Relaxed structures from a DFT study of the reaction N-TaCl4* + NH3 → N-TaCl3(NH2)* + HCl (co-reactant's ligand exchange; following N-H* + TaCl5 → N-TaCl4* + HCl; the grafted Ta is bonded to one N of the surface; one surface proton has also moved) on β-Si3N4(0001) with 6.0 NH2 and 6.0 NH per nm²

They can include metastable forms and reference structures, such as a clean host or a free molecule. Learned potentials proposed many of the starting structures, and made any amorphous part.

A slab (Cl4H44N69Si45Ta), relaxed in r2SCAN+rVV10 with the first 60 atoms held:
163
Lattice="13.1581 0 0 -6.5791 11.3953 0 0 0 25" pbc="T T F"
H 10.907 0.976 6
H 6.859 1.361 6
H 1.971 1.461 6
H 4.328 4.775 6
H 0.28 5.159 6
H 8.55 5.26 6
H -2.251 8.573 6
H 6.859 8.958 6
H 1.971 9.058 6
H 4.546 1.866 6.36
H -0.657 2.727 6.36
H 9.269 3.005 6.359
H -2.033 5.664 6.36
H 5.922 6.525 6.36
H 2.689 6.803 6.359
H 4.546 9.463 6.36
H -0.657 10.323 6.36
H -3.89 10.602 6.359
N 8.772 0 7.197
Si 10.487 0.212 7.197
Si 7.731 1.379 7.197
Si 1.52 2.207 7.197
N -0.203 2.392 7.197
N 4.609 2.426 7.197
N 8.752 2.779 7.197
N 2.193 3.798 7.197
Si 3.908 4.011 7.197
Si 1.152 5.177 7.197
Si 8.099 6.006 7.197
N -1.97 6.225 7.197
N 6.376 6.191 7.197
N 2.173 6.577 7.197
N -4.386 7.597 7.197
Si -2.672 7.809 7.197
Si 7.731 8.975 7.197
Si 1.52 9.804 7.197
N -0.203 9.989 7.197
N 4.609 10.023 7.197
N -4.406 10.375 7.197
N 4.386 0 8.649
N 10.985 1.02 8.649
N 1.97 1.372 8.649
N 6.783 1.406 8.649
Si 5.059 1.591 8.649
Si -1.152 2.42 8.649
Si 9.251 3.586 8.649
N -2.193 3.799 8.649
N 4.406 4.818 8.649
N 0.203 5.205 8.649
N 8.549 5.171 8.649
Si -1.52 5.389 8.649
Si 5.427 6.218 8.649
Si 2.672 7.384 8.649
N 4.386 7.597 8.649
N -2.173 8.617 8.649
N 1.97 8.969 8.649
N 6.782 9.003 8.649
Si 5.059 9.188 8.649
Si -1.152 10.017 8.649
Si -3.908 11.183 8.649
N 8.777 0.002 10.126
Si 10.494 0.194 10.103
Si 7.738 1.389 10.106
Si 1.516 2.207 10.099
N -0.216 2.403 10.105
N 4.614 2.41 10.096
N 8.765 2.79 10.099
N 2.195 3.794 10.126
Si 3.917 3.998 10.102
Si 1.162 5.185 10.097
Si 8.082 6.008 10.102
N -1.959 6.215 10.091
N 6.357 6.188 10.095
N 2.176 6.588 10.095
N 8.771 7.596 10.123
Si -2.669 7.801 10.101
Si 7.735 8.984 10.103
Si 1.506 9.805 10.104
N -0.218 9.993 10.093
N 4.619 10.01 10.096
N -4.401 10.388 10.091
Si -1.209 2.423 11.513
N 4.387 0 11.646
N 11.009 0.997 11.57
N 1.937 1.362 11.557
N 6.798 1.42 11.558
Si 5.081 1.585 11.559
Si 9.227 3.608 11.564
N 10.957 3.81 11.65
N 4.4 4.802 11.555
N 0.211 5.181 11.55
N 8.526 5.179 11.554
Si -1.507 5.401 11.553
Si 5.411 6.205 11.558
Si 2.663 7.406 11.557
N 4.381 7.595 11.645
N -2.17 8.603 11.551
N 1.948 8.972 11.551
N 6.792 9.014 11.551
Si 5.075 9.18 11.56
Si -1.158 10.004 11.559
Si -3.905 11.179 11.555
N 4.551 2.457 12.929
N 8.75 2.72 12.937
N 6.411 6.206 12.938
N -2.016 6.259 12.933
N 2.156 6.531 12.936
N -0.157 10.005 12.938
N 4.565 10.045 12.938
N -4.408 10.313 12.933
Si 10.462 0.206 13.034
Si 7.719 1.357 13.035
Si 1.624 2.189 13.029
N -0.193 2.419 13.015
Si 3.896 4.031 13.023
Si 1.142 5.175 13.015
Si 8.106 6.011 13.024
Si -2.687 7.832 13.019
Si 7.713 8.951 13.024
Si 1.538 9.793 13.031
N 2.187 11.389 13.14
N 2.176 3.795 13.153
N 8.77 7.596 13.157
H -0.383 3.301 13.545
H -0.63 1.711 13.642
H -2.454 5.626 13.604
H 2.885 6.526 13.648
H 6.071 6.875 13.63
H 4.189 9.414 13.645
H -3.651 10.258 13.616
H -0.504 10.657 13.641
H 4.262 1.834 13.679
H 9.396 2.823 13.714
N 2.063 1.338 14.432
N 6.743 1.282 14.446
N 4.299 4.921 14.435
N 0.101 5.01 14.368
N 8.681 5.206 14.422
N -2.263 8.733 14.423
N 6.722 8.855 14.421
N 2.113 8.984 14.427
H 1.796 0.365 14.493
N 11.021 1.013 14.451
H -0.61 5.702 14.542
H 5.269 5.137 14.609
H 1.769 8.064 14.647
H -1.289 8.928 14.602
H 6.093 9.612 14.644
H 6.148 2.069 14.658
H 8.364 4.284 14.677
H 0.47 4.621 15.225
H 8.815 5.77 15.249
H 7.253 0.989 15.273
H 1.858 1.814 15.302
H 3.825 4.641 15.282
H -2.747 8.474 15.271
H 7.2 8.559 15.262
H 2.211 9.559 15.255
Ta 11.019 1.18 16.235
Cl -0.228 2.534 16.686
Cl 9.738 3.12 16.656
Cl 2.509 11.363 16.885
Cl 5.705 10.751 17.013

A slab (Cl4H44N69Si45Ta), relaxed in r2SCAN+rVV10 with the first 60 atoms held:
163
Lattice="13.1581 0 0 -6.5791 11.3953 0 0 0 25" pbc="T T F"
H 10.907 0.976 6
H 6.859 1.361 6
H 1.971 1.461 6
H 4.328 4.775 6
H 0.28 5.159 6
H 8.55 5.26 6
H -2.251 8.573 6
H 6.859 8.958 6
H 1.971 9.058 6
H 4.546 1.866 6.36
H -0.657 2.727 6.36
H 9.269 3.005 6.359
H -2.033 5.664 6.36
H 5.922 6.525 6.36
H 2.689 6.803 6.359
H 4.546 9.463 6.36
H -0.657 10.323 6.36
H -3.89 10.602 6.359
N 8.772 0 7.197
Si 10.487 0.212 7.197
Si 7.731 1.379 7.197
Si 1.52 2.207 7.197
N -0.203 2.392 7.197
N 4.609 2.426 7.197
N 8.752 2.779 7.197
N 2.193 3.798 7.197
Si 3.908 4.011 7.197
Si 1.152 5.177 7.197
Si 8.099 6.006 7.197
N -1.97 6.225 7.197
N 6.376 6.191 7.197
N 2.173 6.577 7.197
N -4.386 7.597 7.197
Si -2.672 7.809 7.197
Si 7.731 8.975 7.197
Si 1.52 9.804 7.197
N -0.203 9.989 7.197
N 4.609 10.023 7.197
N -4.406 10.375 7.197
N 4.386 0 8.649
N 10.985 1.02 8.649
N 1.97 1.372 8.649
N 6.783 1.406 8.649
Si 5.059 1.591 8.649
Si -1.152 2.42 8.649
Si 9.251 3.586 8.649
N -2.193 3.799 8.649
N 4.406 4.818 8.649
N 0.203 5.205 8.649
N 8.549 5.171 8.649
Si -1.52 5.389 8.649
Si 5.427 6.218 8.649
Si 2.672 7.384 8.649
N 4.386 7.597 8.649
N -2.173 8.617 8.649
N 1.97 8.969 8.649
N 6.782 9.003 8.649
Si 5.059 9.188 8.649
Si -1.152 10.017 8.649
Si -3.908 11.183 8.649
N 8.775 0.001 10.134
Si 10.494 0.196 10.097
Si 7.738 1.39 10.103
Si 1.508 2.207 10.101
N -0.219 2.398 10.098
N 4.618 2.412 10.094
N 8.764 2.79 10.098
N 2.192 3.796 10.126
Si 3.914 3.997 10.101
Si 1.16 5.188 10.1
Si 8.083 6.007 10.103
N -1.962 6.213 10.093
N 6.358 6.187 10.095
N 2.176 6.592 10.095
N -4.387 7.597 10.127
Si -2.666 7.8 10.102
Si 7.738 8.986 10.103
Si 1.505 9.804 10.105
N -0.219 9.992 10.094
N 4.619 10.009 10.096
N -4.399 10.389 10.093
Si -1.176 2.421 11.542
N 4.383 0.001 11.646
N 11.003 0.997 11.559
N 1.927 1.367 11.559
N 6.8 1.418 11.557
Si 5.077 1.586 11.557
Si 9.239 3.608 11.558
N -2.197 3.805 11.647
N 4.401 4.799 11.555
N 0.213 5.205 11.553
N 8.529 5.177 11.557
Si -1.505 5.395 11.554
Si 5.412 6.199 11.557
Si 2.664 7.405 11.557
N 4.384 7.591 11.644
N -2.167 8.599 11.555
N 1.952 8.979 11.56
N 6.796 9.013 11.555
Si 5.079 9.171 11.554
Si -1.163 10.006 11.557
Si -3.915 11.193 11.558
N 4.546 2.453 12.928
N 8.755 2.718 12.935
N 6.415 6.205 12.938
N -2.015 6.254 12.937
N 2.165 6.529 12.935
N -0.154 10.021 12.934
N 4.555 10.029 12.937
N -4.41 10.317 12.935
Si 10.467 0.191 12.993
Si 7.717 1.361 13.032
Si 1.54 2.196 13.026
N -0.202 2.421 12.99
Si 3.882 4.023 13.017
Si 1.143 5.172 13.018
Si 8.109 6.007 13.025
Si -2.682 7.828 13.022
Si 7.72 8.953 13.026
Si 1.535 9.796 13.038
N 8.781 0.001 13.201
N 2.171 3.791 13.164
N -4.385 7.593 13.171
H -0.425 3.262 13.544
H 4.153 1.819 13.623
H -2.424 5.617 13.62
H 2.904 6.509 13.637
H 6.072 6.874 13.628
H 4.157 9.398 13.633
H -3.663 10.287 13.628
H -0.503 10.679 13.631
H 9.396 2.852 13.71
H 12.058 1.572 13.919
N 11.178 1.037 14.376
N 6.696 1.289 14.409
N 2.098 1.365 14.419
N 4.304 4.921 14.426
N 0.135 5.059 14.404
N 8.664 5.188 14.434
N -2.248 8.728 14.426
N 6.728 8.863 14.425
N 2.09 8.976 14.436
H 6.03 2.036 14.54
H 1.769 0.422 14.569
H 5.278 5.126 14.589
H -0.564 5.762 14.586
H 1.769 8.041 14.634
H -1.272 8.922 14.594
H 6.056 9.587 14.625
H 8.286 4.288 14.685
H 7.166 1.058 15.272
H 2.019 1.898 15.274
H 3.84 4.634 15.276
H 0.543 4.702 15.255
H 8.791 5.761 15.255
H -2.724 8.463 15.277
H 7.193 8.57 15.273
H 2.214 9.525 15.274
Ta 11.065 1.121 16.227
Cl 10.964 3.463 16.419
Cl 4.512 10.205 16.684
Cl 8.868 1.079 17.005
Cl 0.043 1.234 17.123

A slab (Cl4H44N69Si45Ta), relaxed in r2SCAN+rVV10 with the first 60 atoms held:
163
Lattice="13.1581 0 0 -6.5791 11.3953 0 0 0 25" pbc="T T F"
H 10.907 0.976 6
H 6.859 1.361 6
H 1.971 1.461 6
H 4.328 4.775 6
H 0.28 5.159 6
H 8.55 5.26 6
H -2.251 8.573 6
H 6.859 8.958 6
H 1.971 9.058 6
H 4.546 1.866 6.36
H -0.657 2.727 6.36
H 9.268 3.005 6.359
H -2.033 5.664 6.36
H 5.922 6.525 6.36
H 2.69 6.803 6.359
H 4.546 9.463 6.36
H -0.657 10.323 6.36
H -3.89 10.602 6.359
N 8.772 0 7.197
Si 10.487 0.212 7.197
Si 7.731 1.378 7.197
Si 1.52 2.207 7.197
N -0.203 2.392 7.197
N 4.609 2.426 7.197
N 8.752 2.779 7.197
N 2.193 3.798 7.197
Si 3.908 4.011 7.197
Si 1.152 5.177 7.197
Si 8.099 6.006 7.197
N -1.97 6.225 7.197
N 6.376 6.19 7.197
N 2.173 6.577 7.197
N -4.386 7.597 7.197
Si -2.672 7.809 7.197
Si 7.731 8.975 7.197
Si 1.52 9.804 7.197
N -0.203 9.989 7.197
N 4.609 10.023 7.197
N -4.406 10.375 7.197
N 4.386 0 8.649
N 10.985 1.02 8.649
N 1.97 1.372 8.649
N 6.782 1.406 8.649
Si 5.059 1.591 8.649
Si -1.152 2.42 8.649
Si 9.251 3.586 8.649
N -2.193 3.798 8.649
N 4.406 4.818 8.649
N 0.203 5.205 8.649
N 8.549 5.171 8.649
Si -1.52 5.39 8.649
Si 5.427 6.218 8.649
Si 2.672 7.384 8.649
N 4.386 7.597 8.649
N -2.173 8.617 8.649
N 1.97 8.969 8.649
N 6.782 9.003 8.649
Si 5.059 9.188 8.649
Si -1.152 10.017 8.649
Si -3.908 11.183 8.649
Si 10.492 0.201 10.106
Si 7.738 1.39 10.104
Si 1.504 2.205 10.102
N -0.22 2.396 10.096
N 4.617 2.418 10.096
N 8.763 2.789 10.093
N 2.188 3.799 10.126
Si 3.91 3.998 10.098
Si 1.153 5.181 10.099
Si 8.09 6.007 10.102
N -1.962 6.214 10.091
N 6.362 6.186 10.091
N 2.189 6.582 10.105
N -4.386 7.599 10.123
Si -2.666 7.802 10.103
Si 7.741 8.99 10.102
Si 1.5 9.807 10.104
N -0.22 9.987 10.096
N 4.613 10.006 10.099
N -4.399 10.393 10.095
N 2.193 11.39 10.126
Si 2.702 7.433 11.514
N 4.387 0.006 11.645
N 10.989 1 11.558
N 1.958 1.385 11.555
N 6.796 1.424 11.551
Si 5.082 1.588 11.557
Si -1.168 2.404 11.559
Si 9.242 3.598 11.559
N -2.194 3.798 11.646
N 4.382 4.823 11.551
N 0.21 5.239 11.557
N 8.535 5.175 11.551
Si -1.524 5.389 11.555
Si 5.43 6.202 11.554
N -2.169 8.603 11.552
N 1.937 8.96 11.57
N 6.801 9.019 11.555
Si 5.09 9.197 11.564
Si -1.167 10.008 11.561
Si -3.911 11.203 11.559
N 4.4 7.598 11.65
N -0.148 2.428 12.929
N 4.578 2.464 12.937
N 8.743 2.731 12.939
N 6.428 6.214 12.933
N -2.023 6.257 12.934
N -0.162 10.016 12.939
N 4.559 10.054 12.937
N -4.41 10.337 12.939
Si 10.473 0.234 13.035
Si 7.712 1.369 13.031
Si 1.543 2.207 13.023
Si 3.911 4.021 13.015
Si 1.084 5.096 13.029
Si 8.126 6.008 13.02
N 2.191 6.555 13.016
Si -2.684 7.836 13.025
Si 7.731 8.967 13.025
Si 1.527 9.829 13.035
N 8.769 0.008 13.14
N 2.199 3.814 13.153
N -4.386 7.599 13.157
H 3.05 6.278 13.545
H 4.209 1.835 13.648
H 9.481 2.704 13.641
H -2.451 5.629 13.616
H 6.099 6.909 13.605
H 1.795 7.287 13.642
H -3.66 10.297 13.63
H -0.52 10.658 13.646
H -0.542 2.991 13.678
H 4.324 9.443 13.714
N 10.897 1.117 14.446
N 6.725 1.274 14.427
N 2.112 1.414 14.435
N 4.287 5.005 14.369
N 0.126 5.14 14.432
N 8.694 5.189 14.424
N -2.271 8.742 14.422
N 6.747 8.872 14.422
H 5.242 5.275 14.543
H -0.585 5.856 14.491
N 1.947 8.943 14.452
H 1.814 0.466 14.609
H 6.1 2.033 14.649
H 8.376 4.249 14.602
H -1.301 8.911 14.644
H 11.877 1.241 14.655
H 6.106 9.607 14.676
H 3.766 4.879 15.225
H 7.168 8.474 15.249
H 10.391 0.821 15.274
H 7.176 0.903 15.255
H 2.104 1.965 15.282
H 0.641 5.082 15.302
H 8.711 5.739 15.271
H -2.766 8.477 15.263
Ta 2.093 8.862 16.235
Cl 2.296 6.528 16.687
Cl 4.414 8.988 16.657
Cl 2.023 11.142 16.881
Cl -0.119 8.694 17.016

A slab (Cl4H44N69Si45Ta), relaxed in r2SCAN+rVV10 with the first 60 atoms held:
163
Lattice="13.1581 0 0 -6.5791 11.3953 0 0 0 25" pbc="T T F"
H 10.907 0.976 6
H 6.859 1.361 6
H 1.971 1.461 6
H 4.328 4.775 6
H 0.28 5.159 6
H 8.55 5.26 6
H -2.251 8.573 6
H 6.859 8.958 6
H 1.971 9.058 6
H 4.546 1.866 6.36
H -0.657 2.727 6.36
H 9.269 3.005 6.359
H -2.033 5.664 6.36
H 5.922 6.525 6.36
H 2.689 6.803 6.359
H 4.546 9.463 6.36
H -0.657 10.323 6.36
H -3.89 10.602 6.359
N 8.772 0 7.197
Si 10.487 0.212 7.197
Si 7.731 1.379 7.197
Si 1.52 2.207 7.197
N -0.203 2.392 7.197
N 4.609 2.426 7.197
N 8.752 2.779 7.197
N 2.193 3.798 7.197
Si 3.908 4.011 7.197
Si 1.152 5.177 7.197
Si 8.099 6.006 7.197
N -1.97 6.225 7.197
N 6.376 6.191 7.197
N 2.173 6.577 7.197
N -4.386 7.597 7.197
Si -2.672 7.809 7.197
Si 7.731 8.975 7.197
Si 1.52 9.804 7.197
N -0.203 9.989 7.197
N 4.609 10.023 7.197
N -4.406 10.375 7.197
N 4.386 0 8.649
N 10.985 1.02 8.649
N 1.97 1.372 8.649
N 6.783 1.406 8.649
Si 5.059 1.591 8.649
Si -1.152 2.42 8.649
Si 9.251 3.586 8.649
N -2.193 3.799 8.649
N 4.406 4.818 8.649
N 0.203 5.205 8.649
N 8.549 5.171 8.649
Si -1.52 5.389 8.649
Si 5.427 6.218 8.649
Si 2.672 7.384 8.649
N 4.386 7.597 8.649
N -2.173 8.617 8.649
N 1.97 8.969 8.649
N 6.782 9.003 8.649
Si 5.059 9.188 8.649
Si -1.152 10.017 8.649
Si -3.908 11.183 8.649
Si 10.492 0.201 10.106
Si 7.738 1.39 10.104
Si 1.504 2.205 10.102
N -0.219 2.396 10.096
N 4.618 2.418 10.095
N 8.763 2.789 10.093
N 2.188 3.799 10.126
Si 3.91 3.998 10.097
Si 1.154 5.181 10.099
Si 8.09 6.007 10.101
N -1.962 6.214 10.091
N 6.362 6.186 10.091
N 2.189 6.582 10.105
N -4.386 7.598 10.121
Si -2.667 7.801 10.102
Si 7.741 8.99 10.102
Si 1.5 9.807 10.103
N -0.22 9.987 10.096
N 4.613 10.006 10.099
N -4.399 10.393 10.094
N 2.192 11.39 10.126
Si 2.703 7.432 11.513
N 4.387 0.006 11.645
N 10.989 1 11.558
N 1.958 1.385 11.555
N 6.796 1.424 11.551
Si 5.082 1.588 11.557
Si -1.168 2.404 11.559
Si 9.242 3.598 11.559
N -2.194 3.798 11.646
N 4.381 4.824 11.55
N 0.211 5.239 11.557
N 8.535 5.175 11.55
Si -1.524 5.389 11.555
Si 5.43 6.202 11.553
N 4.4 7.598 11.649
N -2.169 8.603 11.551
N 1.938 8.96 11.57
N 6.801 9.019 11.554
Si 5.09 9.197 11.564
Si -1.167 10.008 11.56
Si -3.911 11.203 11.558
N -0.148 2.428 12.928
N 4.578 2.464 12.937
N 8.743 2.731 12.938
N 6.428 6.214 12.933
N -2.022 6.258 12.933
N -0.162 10.015 12.938
N 4.559 10.054 12.937
N -4.409 10.336 12.938
Si 10.474 0.233 13.035
Si 7.713 1.369 13.031
Si 1.543 2.208 13.023
Si 3.911 4.021 13.015
Si 1.084 5.097 13.029
Si 8.126 6.008 13.019
N 2.192 6.555 13.015
Si -2.683 7.836 13.024
Si 7.731 8.967 13.024
Si 1.527 9.829 13.034
N 8.769 0.008 13.142
N 2.199 3.815 13.154
N -4.386 7.599 13.157
H 3.052 6.276 13.544
H 4.209 1.835 13.649
H 9.481 2.706 13.641
H -2.449 5.629 13.616
H 6.098 6.908 13.605
H 1.799 7.288 13.642
H -3.658 10.296 13.629
H -0.523 10.654 13.647
H -0.543 2.991 13.678
H 4.327 9.444 13.714
N 10.898 1.115 14.446
N 6.724 1.276 14.427
N 2.112 1.412 14.434
N 4.286 5.006 14.368
N 0.128 5.142 14.433
N 8.693 5.19 14.423
N -2.272 8.743 14.421
N 6.748 8.872 14.423
H 5.242 5.275 14.543
H -0.581 5.86 14.495
N 1.945 8.941 14.451
H 1.816 0.461 14.601
H 6.1 2.035 14.647
H 8.375 4.249 14.603
H -1.302 8.905 14.649
H 11.877 1.238 14.656
H 6.108 9.607 14.678
H 3.765 4.879 15.224
H 7.169 8.472 15.248
H 10.391 0.819 15.274
H 7.172 0.904 15.256
H 2.096 1.958 15.284
H 0.644 5.082 15.302
H 8.713 5.74 15.271
H -2.773 8.48 15.259
Ta 2.092 8.86 16.235
Cl 2.305 6.528 16.687
Cl 4.412 8.996 16.654
Cl 2.011 11.138 16.885
Cl -0.121 8.681 17.013

A slab (Cl4H47N70Si45Ta), relaxed in r2SCAN+rVV10 with the first 60 atoms held:
167
Lattice="13.1581 0 0 -6.5791 11.3953 0 0 0 25" pbc="T T F"
H 10.907 0.976 6
H 6.859 1.361 6
H 1.971 1.461 6
H 4.328 4.775 6
H 0.28 5.159 6
H 8.55 5.26 6
H -2.251 8.573 6
H 6.859 8.958 6
H 1.971 9.058 6
H 4.546 1.866 6.36
H -0.657 2.727 6.36
H 9.269 3.005 6.359
H -2.033 5.664 6.36
H 5.922 6.525 6.36
H 2.689 6.803 6.359
H 4.546 9.463 6.36
H -0.657 10.323 6.36
H -3.89 10.602 6.359
N 8.772 0 7.197
Si 10.487 0.212 7.197
Si 7.731 1.379 7.197
Si 1.52 2.207 7.197
N -0.203 2.392 7.197
N 4.609 2.426 7.197
N 8.752 2.779 7.197
N 2.193 3.798 7.197
Si 3.908 4.011 7.197
Si 1.152 5.177 7.197
Si 8.099 6.006 7.197
N -1.97 6.225 7.197
N 6.376 6.191 7.197
N 2.173 6.577 7.197
N -4.386 7.597 7.197
Si -2.672 7.809 7.197
Si 7.731 8.975 7.197
Si 1.52 9.804 7.197
N -0.203 9.989 7.197
N 4.609 10.023 7.197
N -4.406 10.375 7.197
N 4.386 0 8.649
N 10.985 1.02 8.649
N 1.97 1.372 8.649
N 6.783 1.406 8.649
Si 5.059 1.591 8.649
Si -1.152 2.42 8.649
Si 9.251 3.586 8.649
N -2.193 3.799 8.649
N 4.406 4.818 8.649
N 0.203 5.205 8.649
N 8.549 5.171 8.649
Si -1.52 5.389 8.649
Si 5.427 6.218 8.649
Si 2.672 7.384 8.649
N 4.386 7.597 8.649
N -2.173 8.617 8.649
N 1.97 8.969 8.649
N 6.782 9.003 8.649
Si 5.059 9.188 8.649
Si -1.152 10.017 8.649
Si -3.908 11.183 8.649
Si 10.492 0.201 10.105
Si 7.739 1.388 10.103
Si 1.503 2.206 10.101
N -0.22 2.396 10.096
N 4.617 2.418 10.094
N 8.764 2.788 10.092
N 2.188 3.8 10.126
Si 3.909 3.998 10.097
Si 1.154 5.183 10.1
Si 8.09 6.007 10.101
N -1.962 6.213 10.091
N 6.362 6.187 10.091
N 2.189 6.584 10.107
N -4.386 7.598 10.121
Si -2.666 7.801 10.101
Si 7.741 8.99 10.101
Si 1.501 9.806 10.109
N -0.219 9.986 10.096
N 4.612 10.005 10.099
N -4.399 10.393 10.094
N 2.193 11.389 10.126
N 6.796 1.424 11.549
N 4.381 4.823 11.549
N 8.534 5.172 11.549
Si 2.7 7.435 11.518
N -2.168 8.603 11.548
N 4.388 0.005 11.643
N 10.99 0.998 11.558
N 1.959 1.386 11.553
Si 5.083 1.587 11.555
Si -1.168 2.403 11.559
Si 9.243 3.596 11.558
N -2.193 3.797 11.646
N 0.211 5.241 11.558
Si -1.524 5.389 11.554
Si 5.429 6.202 11.552
N 1.935 8.96 11.58
N 6.8 9.019 11.552
Si 5.088 9.196 11.565
Si -1.164 10.007 11.562
Si -3.909 11.204 11.556
N 4.398 7.598 11.651
N -0.147 2.429 12.928
N 4.573 2.463 12.932
N 8.744 2.728 12.937
N 6.427 6.214 12.932
N -2.024 6.257 12.933
N -0.165 10.014 12.942
N 4.557 10.052 12.94
N -4.407 10.335 12.934
Si 10.47 0.231 13.035
Si 7.711 1.366 13.028
Si 1.543 2.209 13.02
Si 3.91 4.02 13.013
Si 1.083 5.1 13.031
Si 8.124 6.007 13.015
N 2.19 6.561 13.026
Si -2.686 7.836 13.017
Si 7.734 8.966 13.017
N 8.767 0.006 13.143
Si 1.525 9.821 13.058
N 2.198 3.817 13.157
N -4.387 7.596 13.15
H 3.051 6.281 13.55
H 4.207 1.833 13.644
H 9.486 2.695 13.636
H -2.458 5.63 13.612
H 6.101 6.915 13.6
H -3.654 10.288 13.621
H -0.528 10.653 13.649
H -0.539 2.998 13.674
H 1.798 7.294 13.656
H 4.315 9.442 13.716
N 10.899 1.119 14.442
N 6.715 1.28 14.419
N 2.112 1.406 14.429
N 4.296 4.999 14.366
N 0.117 5.138 14.429
N 8.693 5.188 14.42
N -2.284 8.751 14.411
N 6.756 8.873 14.416
H 5.251 5.273 14.533
H -0.594 5.855 14.477
N 1.929 8.966 14.5
H 1.814 0.454 14.587
H 11.88 1.24 14.645
H 6.093 2.044 14.633
H 8.379 4.244 14.591
H -1.314 8.916 14.637
H 6.103 9.598 14.663
H 7.163 0.911 15.249
H 3.773 4.886 15.223
H -2.777 8.476 15.25
H 7.171 8.473 15.243
H 10.395 0.817 15.27
H 2.089 1.947 15.281
H 0.636 5.101 15.299
H 8.701 5.735 15.269
Ta 2.085 8.851 16.305
Cl 2.299 6.476 16.643
Cl 4.455 8.992 16.561
Cl 2 11.197 16.822
Cl -0.208 8.661 16.927
N 2.264 8.839 18.744
H 3.107 9.318 19.039
H 2.294 7.89 19.1
H 1.466 9.308 19.156

A slab (Cl4H47N70Si45Ta), relaxed in r2SCAN+rVV10 with the first 60 atoms held:
167
Lattice="13.1581 0 0 -6.5791 11.3953 0 0 0 25" pbc="T T F"
H 10.907 0.976 6
H 6.859 1.361 6
H 1.971 1.461 6
H 4.328 4.775 6
H 0.28 5.159 6
H 8.55 5.26 6
H -2.251 8.573 6
H 6.859 8.958 6
H 1.971 9.058 6
H 4.546 1.866 6.36
H -0.657 2.727 6.36
H 9.269 3.005 6.359
H -2.033 5.664 6.36
H 5.922 6.525 6.36
H 2.689 6.803 6.359
H 4.546 9.463 6.36
H -0.657 10.323 6.36
H -3.89 10.602 6.359
N 8.772 0 7.197
Si 10.487 0.212 7.197
Si 7.731 1.379 7.197
Si 1.52 2.207 7.197
N -0.203 2.392 7.197
N 4.609 2.426 7.197
N 8.752 2.779 7.197
N 2.193 3.798 7.197
Si 3.908 4.011 7.197
Si 1.152 5.177 7.197
Si 8.099 6.006 7.197
N -1.97 6.225 7.197
N 6.376 6.191 7.197
N 2.173 6.577 7.197
N -4.386 7.597 7.197
Si -2.672 7.809 7.197
Si 7.731 8.975 7.197
Si 1.52 9.804 7.197
N -0.203 9.989 7.197
N 4.609 10.023 7.197
N -4.406 10.375 7.197
N 4.386 0 8.649
N 10.985 1.02 8.649
N 1.97 1.372 8.649
N 6.783 1.406 8.649
Si 5.059 1.591 8.649
Si -1.152 2.42 8.649
Si 9.251 3.586 8.649
N -2.193 3.799 8.649
N 4.406 4.818 8.649
N 0.203 5.205 8.649
N 8.549 5.171 8.649
Si -1.52 5.389 8.649
Si 5.427 6.218 8.649
Si 2.672 7.384 8.649
N 4.386 7.597 8.649
N -2.173 8.617 8.649
N 1.97 8.969 8.649
N 6.782 9.003 8.649
Si 5.059 9.188 8.649
Si -1.152 10.017 8.649
Si -3.908 11.183 8.649
Si 10.49 0.199 10.096
Si 7.736 1.384 10.102
Si 1.506 2.211 10.1
N -0.219 2.392 10.093
N 4.621 2.414 10.096
N 8.76 2.788 10.098
N 2.193 3.801 10.124
Si 3.913 3.997 10.101
Si 1.161 5.191 10.1
Si 8.086 6.01 10.099
N -1.963 6.213 10.093
N 6.359 6.189 10.095
N 2.181 6.596 10.102
N -4.388 7.599 10.12
Si -2.669 7.798 10.099
Si 7.737 8.988 10.1
Si 1.508 9.802 10.106
N -0.218 9.986 10.101
N 4.614 10.007 10.098
N -4.401 10.391 10.093
N 2.193 11.391 10.122
N 10.979 1.006 11.545
Si 9.247 3.609 11.549
N 4.382 0.003 11.649
N 1.957 1.383 11.551
N 6.797 1.4 11.555
Si 5.08 1.587 11.559
Si -1.163 2.407 11.554
N -2.192 3.8 11.65
N 4.403 4.803 11.555
N 0.219 5.227 11.552
N 8.54 5.184 11.552
Si -1.501 5.387 11.552
Si 5.414 6.202 11.555
Si 2.666 7.404 11.565
N -2.18 8.602 11.551
N 1.957 8.98 11.573
N 6.794 9.013 11.552
Si 5.077 9.181 11.56
Si -1.173 10.005 11.555
Si -3.915 11.204 11.552
N 4.385 7.595 11.658
N -0.15 2.423 12.927
N 4.576 2.459 12.942
N 8.713 2.748 12.926
N 6.417 6.2 12.939
N -2.007 6.26 12.93
N -0.164 10.001 12.936
N 4.57 10.057 12.941
N -4.416 10.331 12.93
Si 10.473 0.225 13.007
Si 7.717 1.371 13.033
Si 1.544 2.214 13.016
Si 3.901 4.026 13.024
Si 1.134 5.16 13.022
Si 8.111 6.01 13.013
N 2.172 6.543 12.976
Si -2.69 7.822 13.014
Si 7.725 8.962 13.016
Si 1.525 9.826 13.032
N 8.768 0.01 13.155
N 2.195 3.807 13.169
N 8.767 7.594 13.151
H 4.176 1.832 13.639
H -0.484 3.095 13.618
H 2.979 6.39 13.592
H 6.077 6.878 13.621
H -3.678 10.322 13.631
H -2.34 5.626 13.651
H 4.313 9.443 13.709
H 9.157 3.086 13.768
H -0.659 10.283 13.772
H 1.913 7.959 14.232
N 2.105 1.391 14.425
N 4.307 4.948 14.42
N 0.11 5.049 14.408
N -2.286 8.696 14.438
N 6.761 8.876 14.428
N 11.038 0.939 14.485
H 12.049 1.028 14.49
N 6.891 1.474 14.545
N 8.634 5.186 14.454
N 1.92 8.968 14.5
H 1.783 0.449 14.59
H 6.209 2.222 14.594
H 5.265 5.202 14.604
H -0.479 5.85 14.593
H 10.673 1.859 14.702
H 6.11 9.601 14.68
H 8.059 4.418 14.776
H -1.341 8.724 14.79
H 6.459 0.639 14.922
H 0.63 4.827 15.247
H 8.802 5.815 15.228
H 7.175 8.463 15.25
H -2.924 8.567 15.211
H 2.089 1.937 15.275
H 3.796 4.751 15.268
H 9.953 0.061 15.747
H 8.357 0.42 15.85
N 2.51 11.245 16.281
Cl 4.335 8.759 16.524
Ta 2.005 9.063 16.458
Cl -0.221 9.947 16.571
Cl 1.491 6.835 16.834
H 9.216 0.187 17.231
Cl 2.105 9.579 18.8
